Relaxed point defects in InTaO4 (P2/c)

Each is one defect in a periodic cell, named by the atoms that it adds and removes. Nearby atoms may have rearranged, and its site needn't be the most stable one. Unless it was free, the lattice is the bulk crystal's, which may come from another functional.

Ta in place of one O atom (In16O63Ta17, charge -1), loosely relaxed in r2SCAN:
96
Lattice="9.6847 -5.7991 0.0074 -9.6847 -5.7991 -0.0074 0.2449 -5.7991 -10.3334" pbc="T T T"
O -0.807 -12.162 -9.95
O 4.012 -12.164 -10.025
O -5.664 -12.146 -10.035
O -0.828 -6.368 -10.018
O -1.043 -15.19 -9.822
O 3.846 -9.363 -9.777
O -5.858 -9.341 -9.815
O -1.022 -9.342 -9.808
Ta 0.194 -16.402 -9.06
In -2.18 -13.468 -9.072
Ta -4.596 -10.532 -9.067
In 2.612 -13.434 -9.045
Ta 0.204 -10.565 -9.042
Ta 5.076 -10.604 -9.039
In -2.181 -7.634 -9.011
In 2.648 -7.622 -9.033
O 1.413 -15.132 -8.382
O 1.477 -9.368 -8.324
O 6.302 -9.385 -8.279
O -3.363 -9.341 -8.277
O -3.536 -12.153 -8.189
O 6.062 -12.19 -8.078
O 1.253 -12.148 -8.051
O 1.257 -6.349 -8.07
O -5.643 -11.01 -7.525
O 3.968 -11.058 -7.448
O -0.839 -10.965 -7.406
O -0.787 -5.145 -7.376
O -1.07 -13.789 -7.277
O 3.805 -8.027 -7.282
O -5.965 -8.06 -7.24
O -1.118 -7.905 -7.188
In -7.344 -9.867 -6.558
Ta 5.06 -6.791 -6.595
Ta 0.145 -12.589 -6.461
In 2.574 -9.788 -6.542
In 7.388 -9.725 -6.492
In -2.175 -9.628 -6.49
Ta -4.731 -6.872 -6.468
Ta 0.257 -6.767 -6.39
O 1.326 -8.169 -5.867
O 1.403 -13.704 -5.655
O -3.512 -8.069 -5.652
O 6.242 -8.002 -5.708
O -3.476 -10.992 -5.559
O 1.163 -10.989 -5.481
O 6.016 -11.043 -5.517
O 4.035 -6.221 -5.1
O -1.084 -6.383 -4.862
O -0.942 -12.177 -4.837
O -5.763 -6.464 -4.846
O -1.113 -3.469 -4.809
O 3.718 -9.517 -4.747
O -1.114 -9.364 -4.624
O -5.927 -9.476 -4.464
Ta 2.336 -5.3 -4.116
Ta -4.504 -10.651 -3.959
Ta 4.964 -10.651 -3.887
Ta 0.077 -10.628 -3.885
In 2.55 -7.953 -3.881
In -7.182 -7.732 -3.856
In -2.351 -7.698 -3.858
In 7.361 -7.697 -3.914
Ta -0.216 -4.867 -3.909
O -3.441 -9.397 -3.066
O 6.183 -9.406 -3.138
O 1.332 -9.501 -3.029
O 1.389 -3.741 -2.999
O 1.09 -12.25 -2.909
O -3.747 -6.42 -2.925
O 5.938 -6.415 -2.94
O 1.001 -6.273 -2.802
O -1.014 -11.037 -2.256
O 3.761 -5.282 -2.349
O -5.838 -5.221 -2.289
O -1.216 -8.011 -2.058
O -1.11 -5.204 -2.133
O -1.21 -2.224 -2.105
O 3.749 -8.151 -1.958
O -6.057 -8 -2.043
In -2.359 -9.721 -1.271
Ta -4.818 -6.792 -1.289
Ta -0.003 -6.766 -1.268
Ta 4.833 -6.819 -1.279
In -2.433 -3.868 -1.268
Ta 0.019 -1.022 -1.303
In 2.457 -9.762 -1.23
In 2.468 -3.913 -1.189
O -3.579 -8.001 -0.519
O 1.27 -7.989 -0.523
O 6.139 -7.947 -0.49
O 1.251 -2.189 -0.478
O -3.81 -5.182 -0.377
O 5.862 -5.175 -0.353
O 1.037 -11.029 -0.334
O 1.059 -5.212 -0.273

Ta in place of one O atom (In16O63Ta17, charge -3), loosely relaxed in r2SCAN:
96
Lattice="9.6847 -5.7991 0.0074 -9.6847 -5.7991 -0.0074 0.2449 -5.7991 -10.3334" pbc="T T T"
O -5.784 -9.675 -10.209
O -5.489 -12.195 -10.089
O 4.055 -12.262 -9.992
O -0.753 -12.23 -9.96
O -0.762 -6.427 -9.991
O -1.018 -15.112 -9.915
O 3.835 -9.491 -9.869
O -1.018 -9.378 -9.79
In -2.191 -13.502 -9.083
Ta -0.068 -16.45 -8.959
In 2.523 -13.687 -9.007
Ta -4.473 -10.664 -9.04
Ta 0.217 -10.619 -9.033
Ta 5.071 -10.64 -9.03
In 2.66 -7.795 -8.996
In -2.207 -7.69 -9.035
Ta -7.129 -10.774 -8.901
O 6.307 -9.401 -8.28
O 1.442 -9.475 -8.186
O -3.433 -9.314 -8.217
O -3.463 -12.221 -8.056
O 6.113 -12.189 -8.084
O 1.215 -12.15 -8.011
O 1.1 -6.287 -7.855
O -5.681 -11.364 -7.519
O -0.935 -10.993 -7.416
O 4.004 -10.991 -7.411
O -0.991 -13.859 -7.287
O -0.991 -5.149 -7.269
O -1.121 -7.995 -7.218
O 3.918 -8.193 -7.084
O -5.872 -7.925 -7.064
Ta 0.112 -12.543 -6.469
In -7.324 -9.597 -6.471
In -2.293 -9.686 -6.446
In 2.596 -9.747 -6.404
In 7.372 -9.631 -6.395
Ta -4.649 -6.756 -6.439
Ta 5.026 -6.834 -6.449
Ta 0.089 -6.789 -6.347
O 1.376 -8.017 -5.667
O 1.334 -13.695 -5.581
O -3.431 -7.985 -5.642
O 6.33 -7.981 -5.614
O -3.671 -10.973 -5.487
O 1.145 -10.969 -5.492
O 6.03 -10.936 -5.456
O 1.136 -5.272 -5.339
O -0.981 -12.116 -4.846
O 3.951 -6.39 -4.829
O -5.751 -6.333 -4.824
O -6.042 -9.399 -4.658
O -1.171 -9.343 -4.66
O -1.009 -6.333 -4.745
O 3.677 -9.367 -4.592
O -1.132 -3.511 -4.62
Ta -4.78 -10.573 -3.899
Ta 0.044 -10.566 -3.903
Ta 4.961 -10.543 -3.86
In -7.123 -7.623 -3.865
In -2.356 -7.647 -3.858
In 2.482 -7.571 -3.915
In 7.357 -7.602 -3.813
Ta 0.064 -4.74 -3.827
O 1.282 -9.318 -3.216
O -3.547 -9.356 -3.115
O 6.175 -9.324 -3.064
O 1.33 -3.533 -3.093
O 1.131 -12.129 -2.937
O -3.675 -6.32 -2.938
O 1.118 -6.325 -2.89
O 5.97 -6.32 -2.879
O -0.99 -10.972 -2.265
O -5.826 -5.255 -2.326
O 3.85 -5.204 -2.252
O 3.662 -7.959 -2.171
O -0.993 -5.174 -2.216
O -6.018 -8.014 -2.094
O -1.231 -7.986 -2.094
O -1.207 -2.154 -2.056
In 2.436 -9.693 -1.523
In -2.419 -9.726 -1.337
Ta -4.753 -6.791 -1.327
Ta 0.018 -6.796 -1.301
Ta 4.853 -6.801 -1.266
In -2.365 -3.876 -1.291
In 2.451 -3.934 -1.319
Ta 0.104 -0.974 -1.31
O 1.276 -8.02 -0.748
O 1.214 -2.283 -0.635
O -3.557 -8.047 -0.549
O 6.117 -8.002 -0.503
O 1.119 -11.018 -0.352
O -3.627 -5.248 -0.374
O 1.054 -5.202 -0.314
O 5.933 -5.231 -0.319

Ta in place of one O atom (In16O63Ta17, charge +2, atomic moments summing to 0.8 μB), loosely relaxed in r2SCAN:
96
Lattice="9.6847 -5.7991 0.0074 -9.6847 -5.7991 -0.0074 0.2449 -5.7991 -10.3334" pbc="T T T"
O -5.69 -12.164 -10.039
O 4.017 -12.169 -10.046
O -0.832 -6.399 -10.044
O -0.744 -12.2 -9.942
O -1.054 -15.193 -9.844
O -5.828 -9.359 -9.787
O -1.015 -9.359 -9.813
O 3.814 -9.384 -9.785
Ta 0.205 -16.395 -9.119
In -2.188 -13.457 -9.09
Ta 5.079 -10.596 -9.068
In 2.641 -13.431 -9.037
Ta -4.586 -10.566 -9.028
Ta 0.227 -10.567 -9.049
In -2.159 -7.673 -9.009
In 2.607 -7.643 -9.047
O 1.413 -15.134 -8.423
O -3.334 -9.374 -8.252
O 6.283 -9.37 -8.295
O 1.429 -9.33 -8.208
O -3.583 -12.21 -8.147
O 6.105 -12.203 -8.107
O 1.203 -6.345 -8.095
O 1.286 -12.124 -8.047
O 4.009 -11.101 -7.479
O -5.649 -11.035 -7.473
O -0.844 -10.971 -7.436
O -0.815 -5.082 -7.385
O -1.077 -13.771 -7.283
O -5.937 -8.088 -7.233
O 3.722 -8.053 -7.244
O -1.007 -7.928 -7.15
In 2.636 -9.864 -6.564
In -7.324 -9.827 -6.601
Ta 4.995 -6.831 -6.572
Ta 0.142 -12.582 -6.483
In -2.174 -9.685 -6.457
In 7.349 -9.669 -6.503
Ta -4.679 -6.891 -6.502
Ta 0.115 -6.595 -6.448
O 1.4 -13.714 -5.676
O -3.432 -8.054 -5.661
O 6.208 -7.989 -5.688
O -3.565 -11.001 -5.543
O 6.025 -11.037 -5.535
O 1.16 -10.915 -5.495
O 1.538 -7.247 -5.4
O -0.946 -12.138 -4.866
O -5.731 -6.468 -4.884
O 4.003 -6.37 -4.934
O 3.703 -9.518 -4.758
O 8.519 -9.232 -4.793
O -1.054 -6.217 -4.825
O -1.071 -9.319 -4.633
O -6.011 -9.556 -4.505
Ta 2.282 -5.415 -4.223
Ta 4.994 -10.683 -3.897
Ta -4.519 -10.623 -3.933
Ta 0.075 -10.631 -3.873
In -7.154 -7.695 -3.908
In -2.304 -7.668 -3.86
In 7.339 -7.643 -3.906
In 2.639 -8.07 -3.744
Ta -0.337 -4.719 -3.741
O 1.376 -3.82 -3.189
O -3.45 -9.369 -3.083
O 6.18 -9.415 -3.14
O 1.344 -9.51 -2.997
O 1.078 -12.273 -2.935
O -3.739 -6.42 -2.929
O 1.018 -6.357 -2.864
O 5.947 -6.379 -2.912
O 3.697 -5.325 -2.424
O -1.033 -11.073 -2.278
O -5.836 -5.248 -2.308
O -1.166 -2.329 -2.162
O -6.075 -8.039 -2.082
O -1.188 -8.024 -2.063
O -1.135 -5.252 -2.07
O 3.741 -8.158 -1.982
In -2.36 -9.727 -1.29
Ta -4.842 -6.817 -1.289
Ta 4.857 -6.817 -1.267
Ta 0.006 -1.066 -1.327
In 2.499 -9.833 -1.179
Ta 0.043 -6.83 -1.25
In -2.484 -3.884 -1.241
In 2.484 -3.933 -1.247
O -3.586 -8.01 -0.536
O 1.314 -8.024 -0.525
O 6.134 -7.956 -0.494
O 1.248 -2.244 -0.526
O 1.027 -11.064 -0.364
O 5.834 -5.171 -0.404
O -3.82 -5.223 -0.347
O 1.067 -5.196 -0.316

Ta in place of one O atom (In16O63Ta17, charge +4, atomic moments summing to 0.8 μB), loosely relaxed in r2SCAN:
96
Lattice="9.6847 -5.7991 0.0074 -9.6847 -5.7991 -0.0074 0.2449 -5.7991 -10.3334" pbc="T T T"
O 4.008 -12.175 -10.072
O -5.694 -12.169 -10.029
O -0.73 -12.217 -9.966
O -0.821 -6.427 -10.039
O -1.045 -15.195 -9.837
O -5.826 -9.354 -9.802
O -1.031 -9.372 -9.837
O 3.82 -9.383 -9.746
Ta 0.215 -16.397 -9.136
In -2.204 -13.447 -9.086
Ta 0.215 -10.565 -9.059
Ta 5.109 -10.611 -9.09
In 2.655 -13.425 -9.018
Ta -4.627 -10.578 -9.007
In -2.178 -7.706 -9.035
In 2.615 -7.647 -9.022
O 1.411 -15.139 -8.405
O 6.288 -9.375 -8.304
O -3.35 -9.404 -8.24
O 1.409 -9.328 -8.214
O -3.649 -12.251 -8.106
O 6.128 -12.22 -8.126
O 1.224 -6.333 -8.057
O 1.293 -12.107 -8.037
O 4.039 -11.152 -7.505
O -0.865 -10.983 -7.454
O -5.703 -11.026 -7.426
O -0.822 -5.11 -7.376
O -1.09 -13.775 -7.289
O -5.922 -8.105 -7.227
O 3.664 -8.052 -7.176
O -0.999 -7.96 -7.156
In 2.631 -9.977 -6.625
In -7.325 -9.753 -6.582
Ta 0.124 -12.583 -6.488
In 7.33 -9.664 -6.513
Ta -4.644 -6.912 -6.511
Ta 4.95 -6.834 -6.542
Ta 0.077 -6.617 -6.498
In -2.199 -9.725 -6.442
O 1.393 -13.707 -5.665
O -3.39 -8.059 -5.654
O 6.159 -7.987 -5.671
O 6.064 -11.064 -5.536
O -3.644 -11.018 -5.521
O 1.143 -10.925 -5.487
O 1.544 -7.051 -5.301
O -0.983 -12.126 -4.886
O -5.695 -6.488 -4.895
O 3.708 -9.588 -4.818
O 8.497 -9.187 -4.811
O 3.913 -6.425 -4.777
O -0.947 -6.121 -4.807
O -1.066 -9.306 -4.642
O -6.03 -9.576 -4.547
Ta 2.318 -5.387 -4.166
Ta 5.018 -10.7 -3.908
Ta -4.493 -10.572 -3.882
Ta 0.046 -10.646 -3.872
In 2.605 -8.185 -3.851
In -7.138 -7.641 -3.905
In -2.247 -7.613 -3.871
In 7.31 -7.617 -3.898
Ta -0.344 -4.58 -3.703
O 1.404 -3.789 -3.203
O 6.187 -9.409 -3.149
O -3.423 -9.315 -3.082
O 1.312 -9.521 -2.986
O 1.066 -12.274 -2.931
O -3.712 -6.41 -2.921
O 1.175 -6.363 -2.857
O 5.944 -6.343 -2.906
O 3.696 -5.252 -2.434
O -1.064 -11.113 -2.282
O -5.819 -5.24 -2.315
O -1.093 -2.432 -2.229
O 3.68 -8.099 -2.083
O -6.064 -8.032 -2.089
O -1.136 -8.006 -2.078
O -1.124 -5.256 -2.126
In -2.342 -9.716 -1.288
Ta -4.833 -6.812 -1.282
Ta 4.833 -6.832 -1.284
Ta -0.002 -1.095 -1.331
In 2.504 -9.833 -1.195
Ta 0.088 -6.841 -1.227
In -2.51 -3.912 -1.245
In 2.506 -3.897 -1.205
O -3.574 -8.008 -0.538
O 1.324 -8.039 -0.509
O 6.112 -7.972 -0.532
O 1.258 -2.236 -0.514
O 1.019 -11.067 -0.373
O 5.825 -5.174 -0.438
O -3.821 -5.236 -0.306
O 1.058 -5.18 -0.339

Ta in place of one O atom (In16O63Ta17, charge +6, atomic moments summing to 0.6 μB), loosely relaxed in r2SCAN:
96
Lattice="9.6847 -5.7991 0.0074 -9.6847 -5.7991 -0.0074 0.2449 -5.7991 -10.3334" pbc="T T T"
O 4.007 -12.143 -10.1
O -5.708 -12.187 -10.031
O -0.808 -6.425 -10.023
O -0.747 -12.229 -9.933
O -1.026 -15.192 -9.835
O -5.839 -9.362 -9.806
O -1.044 -9.378 -9.83
O 3.82 -9.359 -9.736
Ta 0.23 -16.39 -9.127
In -2.233 -13.453 -9.079
In 2.65 -13.383 -9.076
Ta 5.125 -10.583 -9.108
Ta -4.637 -10.592 -9.024
Ta 0.204 -10.556 -9.042
In -2.182 -7.707 -9.039
In 2.603 -7.639 -8.991
O 1.434 -15.139 -8.366
O -3.357 -9.425 -8.255
O 6.291 -9.352 -8.299
O 1.393 -9.324 -8.2
O -3.689 -12.255 -8.094
O 6.182 -12.173 -8.139
O 1.309 -12.105 -8.021
O 1.223 -6.318 -8.003
O 4.086 -11.125 -7.518
O -5.746 -11.027 -7.396
O -0.855 -11.011 -7.435
O -1.096 -13.779 -7.29
O -5.83 -8.009 -7.333
O -0.819 -5.105 -7.346
O -1.009 -7.972 -7.162
O 3.633 -8.059 -7.139
In -7.066 -9.553 -6.674
In 2.618 -10.041 -6.647
Ta 0.13 -12.617 -6.489
In -2.197 -9.737 -6.455
In 7.325 -9.649 -6.507
Ta -4.565 -6.851 -6.518
Ta 4.934 -6.857 -6.532
Ta 0.028 -6.62 -6.499
O 1.411 -13.832 -5.699
O -3.363 -8.059 -5.666
O 6.148 -7.986 -5.656
O 6.104 -11.072 -5.518
O -3.656 -11.008 -5.523
O 1.169 -11.001 -5.464
O 1.576 -6.922 -5.294
O -0.97 -12.153 -4.89
O 3.731 -9.647 -4.858
O -5.675 -6.518 -4.912
O 8.482 -9.178 -4.798
O -0.885 -6.047 -4.759
O -6.147 -9.687 -4.679
O -1.045 -9.307 -4.661
O 3.93 -6.453 -4.721
Ta 2.344 -5.474 -4.05
Ta 0.04 -10.659 -3.875
Ta 5.029 -10.725 -3.89
Ta -4.479 -10.57 -3.896
In 2.64 -8.26 -3.916
In -7.157 -7.616 -3.919
In -2.23 -7.604 -3.882
In 7.302 -7.608 -3.889
Ta -0.401 -4.493 -3.589
O 1.383 -3.796 -3.22
O 6.183 -9.41 -3.138
O -3.431 -9.304 -3.103
O 1.31 -9.516 -3.008
O 1.063 -12.281 -2.915
O -3.717 -6.431 -2.915
O 5.943 -6.309 -2.917
O 1.112 -6.291 -2.848
O 3.662 -5.23 -2.458
O -1.076 -11.137 -2.291
O -5.825 -5.253 -2.317
O -1.051 -2.51 -2.258
O -6.067 -8.07 -2.13
O 3.664 -8.071 -2.111
O -1.14 -8.005 -2.087
O -1.198 -5.265 -2.093
In -2.334 -9.717 -1.292
Ta -4.854 -6.843 -1.285
Ta 4.834 -6.828 -1.288
Ta -0.007 -1.102 -1.32
In 2.498 -9.835 -1.21
Ta 0.039 -6.849 -1.177
In -2.561 -3.908 -1.212
In 2.486 -3.874 -1.169
O -3.582 -8.021 -0.542
O 1.311 -8.041 -0.529
O 6.107 -7.96 -0.533
O 5.818 -5.162 -0.469
O 1.249 -2.231 -0.494
O 1.015 -11.069 -0.369
O -3.842 -5.259 -0.299
O 1.038 -5.184 -0.333

Ta in place of one O atom (In16O63Ta17, charge -2, atomic moments summing to 0.8 μB), loosely relaxed in r2SCAN:
96
Lattice="9.6847 -5.7991 0.0074 -9.6847 -5.7991 -0.0074 0.2449 -5.7991 -10.3334" pbc="T T T"
O -5.468 -12.176 -10.109
O -5.732 -9.651 -10.073
O 4.049 -12.262 -9.994
O -0.742 -12.236 -9.952
O -0.787 -6.429 -10.002
O -1.014 -15.108 -9.923
O 3.832 -9.489 -9.87
O -1.01 -9.372 -9.801
In -2.175 -13.52 -9.082
Ta -4.37 -10.693 -9.103
In 2.479 -13.647 -8.999
Ta 9.576 -10.671 -8.961
Ta 0.216 -10.61 -9.034
Ta 5.066 -10.642 -9.027
In 2.666 -7.797 -9.029
In -2.213 -7.687 -9.032
Ta -7.161 -10.799 -8.881
O 6.3 -9.401 -8.277
O 1.443 -9.451 -8.199
O -3.378 -9.345 -8.24
O -3.46 -12.233 -8.076
O 6.1 -12.191 -8.076
O 1.219 -12.124 -7.991
O 1.085 -6.307 -7.888
O -5.59 -11.214 -7.543
O -0.936 -10.988 -7.415
O 3.994 -10.988 -7.406
O -0.996 -13.854 -7.275
O -1.007 -5.156 -7.277
O -1.124 -7.992 -7.216
O 3.886 -8.134 -7.099
O -5.845 -7.972 -7.135
Ta 0.101 -12.532 -6.457
In -2.284 -9.685 -6.428
In 2.583 -9.735 -6.411
In -7.347 -9.593 -6.449
In 7.361 -9.636 -6.392
Ta -4.675 -6.773 -6.443
Ta 5.017 -6.816 -6.449
Ta 0.086 -6.795 -6.348
O 1.37 -8.014 -5.654
O 1.332 -13.689 -5.583
O -3.442 -7.989 -5.65
O 6.312 -7.961 -5.633
O -3.673 -10.972 -5.488
O 1.142 -10.96 -5.482
O 6.018 -10.943 -5.459
O 1.121 -5.27 -5.35
O -0.979 -12.108 -4.832
O 3.936 -6.383 -4.845
O -5.766 -6.341 -4.828
O -1.012 -6.338 -4.754
O -6.046 -9.393 -4.664
O 3.683 -9.361 -4.608
O -1.161 -9.336 -4.647
O -1.145 -3.514 -4.621
Ta -4.786 -10.569 -3.901
Ta 0.059 -10.553 -3.886
Ta 4.956 -10.542 -3.866
In -7.138 -7.628 -3.861
In -2.36 -7.646 -3.865
In 2.486 -7.584 -3.898
In 7.349 -7.596 -3.827
Ta 0.056 -4.744 -3.831
O 1.313 -9.337 -3.177
O -3.554 -9.355 -3.115
O 6.175 -9.327 -3.074
O 1.321 -3.54 -3.094
O -3.696 -6.33 -2.951
O 1.136 -12.13 -2.921
O 1.113 -6.329 -2.894
O 5.962 -6.324 -2.885
O -5.813 -5.228 -2.291
O 3.845 -5.214 -2.259
O -0.979 -10.97 -2.249
O -0.997 -5.186 -2.22
O -6.028 -8.026 -2.096
O -1.241 -7.987 -2.094
O 3.668 -7.978 -2.148
O -1.205 -2.153 -2.072
In 2.467 -9.684 -1.457
In -2.425 -9.73 -1.342
Ta -4.755 -6.823 -1.35
Ta 0.012 -6.802 -1.303
Ta 4.858 -6.799 -1.263
In 2.442 -3.954 -1.321
In -2.342 -3.86 -1.311
Ta 0.097 -0.985 -1.315
O 1.275 -8.031 -0.75
O 1.209 -2.292 -0.632
O -3.562 -8.054 -0.543
O 6.114 -8.016 -0.505
O -3.558 -5.28 -0.38
O 1.122 -11.04 -0.305
O 1.052 -5.214 -0.309
O 5.929 -5.235 -0.315

Ta in place of one In atom (In15O64Ta17, charge +2), loosely relaxed in r2SCAN:
96
Lattice="9.6847 -5.7991 0.0074 -9.6847 -5.7991 -0.0074 0.2449 -5.7991 -10.3334" pbc="T T T"
O -5.656 -12.161 -10.022
O -0.783 -12.189 -10.002
O -0.804 -6.361 -10.007
O 3.922 -12.315 -9.929
O -1.027 -15.187 -9.817
O -1.019 -9.369 -9.845
O 3.81 -9.412 -9.824
O -5.923 -9.321 -9.761
Ta 0.21 -10.552 -9.095
In -2.21 -7.65 -9.054
Ta 0.214 -16.393 -9.05
Ta 2.637 -13.473 -9.041
In -2.203 -13.449 -9.043
Ta -4.626 -10.594 -9.045
Ta 5.061 -10.552 -8.994
In 2.636 -7.66 -9.045
O 1.509 -15.119 -8.332
O -3.385 -9.388 -8.277
O 1.463 -9.412 -8.266
O 1.347 -12.314 -8.161
O 6.29 -9.369 -8.244
O -3.609 -12.16 -8.088
O 6.054 -12.189 -8.085
O 1.242 -6.362 -8.073
O -0.792 -11.037 -7.453
O -5.706 -10.983 -7.426
O 3.971 -10.995 -7.412
O -5.983 -7.951 -7.386
O -0.845 -5.182 -7.421
O -1.083 -8.008 -7.259
O -1.062 -13.802 -7.25
O 3.764 -7.995 -7.247
In -7.127 -9.757 -6.459
In -2.247 -9.747 -6.486
In 2.578 -9.708 -6.45
Ta -4.667 -6.788 -6.453
Ta 0.149 -6.813 -6.458
Ta 5 -6.801 -6.452
Ta 0.146 -12.605 -6.431
In 7.43 -9.724 -6.444
O 1.417 -13.814 -5.71
O -3.468 -8.026 -5.706
O 1.389 -8.008 -5.677
O 6.244 -8.005 -5.688
O -3.658 -11.006 -5.493
O 1.175 -11.012 -5.505
O 6.009 -11.029 -5.521
O 1.165 -5.216 -5.488
O -5.776 -6.407 -4.869
O -0.909 -12.226 -4.846
O -0.928 -6.411 -4.836
O 3.919 -6.39 -4.838
O -5.972 -9.377 -4.692
O -1.146 -9.412 -4.676
O 3.7 -9.395 -4.647
O -1.145 -3.606 -4.647
Ta -4.759 -10.588 -3.892
Ta 0.102 -10.589 -3.87
Ta 4.933 -10.607 -3.878
In -7.178 -7.674 -3.886
In -2.328 -7.706 -3.879
In 2.519 -7.674 -3.878
In 7.355 -7.686 -3.874
Ta 0.092 -4.808 -3.876
O -3.511 -9.412 -3.085
O 1.314 -9.377 -3.07
O 6.173 -9.406 -3.11
O 1.327 -3.596 -3.11
O 1.107 -12.189 -2.916
O -3.731 -6.411 -2.925
O 1.117 -6.408 -2.893
O 5.936 -6.427 -2.908
O -0.999 -11.006 -2.268
O -5.823 -5.214 -2.273
O -0.983 -5.231 -2.235
O 3.852 -5.213 -2.249
O -6.049 -8.006 -2.084
O -1.189 -8.026 -2.052
O -1.219 -2.206 -2.066
O 3.61 -8.015 -2.045
In 2.47 -9.755 -1.301
In -2.41 -9.748 -1.273
Ta -4.807 -6.813 -1.303
Ta 0.013 -6.79 -1.306
Ta 4.879 -6.807 -1.323
In -2.403 -3.926 -1.312
In 2.449 -3.909 -1.305
Ta 0.026 -1.002 -1.302
O -3.576 -8.009 -0.502
O 6.086 -8.005 -0.503
O 1.261 -2.196 -0.507
O 1.326 -7.951 -0.373
O 1.048 -10.983 -0.335
O -3.812 -5.182 -0.34
O 1.054 -5.195 -0.345
O 5.819 -5.24 -0.3

Ta in place of one In atom (In15O64Ta17, charge +1, atomic moments summing to 0.8 μB), loosely relaxed in r2SCAN:
96
Lattice="9.6847 -5.7991 0.0074 -9.6847 -5.7991 -0.0074 0.2449 -5.7991 -10.3334" pbc="T T T"
O -5.66 -12.16 -10.018
O -0.801 -12.179 -10.001
O -0.799 -6.365 -10.007
O 3.978 -12.271 -9.936
O -1.017 -15.185 -9.82
O -1.015 -9.369 -9.835
O 3.814 -9.398 -9.827
O -5.914 -9.317 -9.774
Ta 0.213 -10.574 -9.084
Ta 0.219 -16.39 -9.042
In -2.2 -13.459 -9.044
Ta 2.619 -13.5 -9.036
Ta -4.632 -10.589 -9.042
Ta 5.049 -10.579 -9.021
In -2.212 -7.653 -9.05
In 2.634 -7.664 -9.045
O 1.507 -15.146 -8.303
O -3.383 -9.394 -8.271
O 1.461 -9.409 -8.268
O 6.293 -9.384 -8.257
O 1.324 -12.293 -8.161
O -3.603 -12.167 -8.091
O 6.075 -12.185 -8.072
O 1.242 -6.372 -8.076
O -5.701 -10.994 -7.428
O -0.807 -11.031 -7.444
O 3.982 -10.989 -7.409
O -0.849 -5.189 -7.421
O -5.95 -7.991 -7.343
O -1.083 -8.008 -7.254
O -1.06 -13.811 -7.247
O 3.764 -7.997 -7.247
In -2.252 -9.746 -6.481
In 2.577 -9.714 -6.457
In 7.418 -9.732 -6.451
Ta -4.685 -6.804 -6.468
Ta 0.148 -6.808 -6.458
Ta 5.002 -6.8 -6.458
Ta 0.157 -12.607 -6.45
In -7.113 -9.753 -6.442
O 1.411 -13.808 -5.693
O -3.467 -8.024 -5.7
O 1.389 -8.009 -5.682
O 6.24 -8.008 -5.687
O -3.655 -11.013 -5.492
O 1.178 -11.012 -5.506
O 6.009 -11.026 -5.507
O 1.165 -5.218 -5.486
O -0.911 -12.22 -4.855
O -5.776 -6.402 -4.866
O -0.939 -6.403 -4.847
O 3.915 -6.387 -4.847
O -5.971 -9.383 -4.661
O -1.144 -9.408 -4.676
O -1.151 -3.599 -4.655
O 3.696 -9.389 -4.649
Ta -4.752 -10.601 -3.878
Ta 0.102 -10.592 -3.879
Ta 4.93 -10.604 -3.881
In -7.171 -7.672 -3.882
In -2.334 -7.695 -3.883
In 2.516 -7.666 -3.877
In 7.35 -7.677 -3.873
Ta 0.087 -4.804 -3.874
O -3.507 -9.409 -3.089
O 1.317 -9.382 -3.084
O 6.169 -9.402 -3.107
O 1.324 -3.591 -3.108
O 1.112 -12.188 -2.914
O -3.738 -6.406 -2.921
O 1.107 -6.4 -2.918
O 5.931 -6.423 -2.9
O -0.996 -11.01 -2.273
O -5.831 -5.208 -2.269
O -0.994 -5.219 -2.248
O 3.849 -5.213 -2.248
O -6.052 -8.003 -2.075
O -1.199 -8.028 -2.075
O 3.613 -8.016 -2.051
O -1.214 -2.204 -2.07
In -2.398 -9.74 -1.281
In 2.459 -9.738 -1.301
Ta -4.809 -6.805 -1.298
Ta 0.017 -6.8 -1.306
Ta 4.862 -6.808 -1.284
In -2.402 -3.923 -1.304
In 2.45 -3.917 -1.303
Ta 0.028 -0.999 -1.301
O -3.577 -8.006 -0.508
O 6.092 -8.019 -0.495
O 1.262 -2.198 -0.51
O 1.309 -7.938 -0.427
O 1.051 -10.984 -0.335
O -3.812 -5.188 -0.338
O 1.045 -5.189 -0.35
O 5.855 -5.229 -0.312
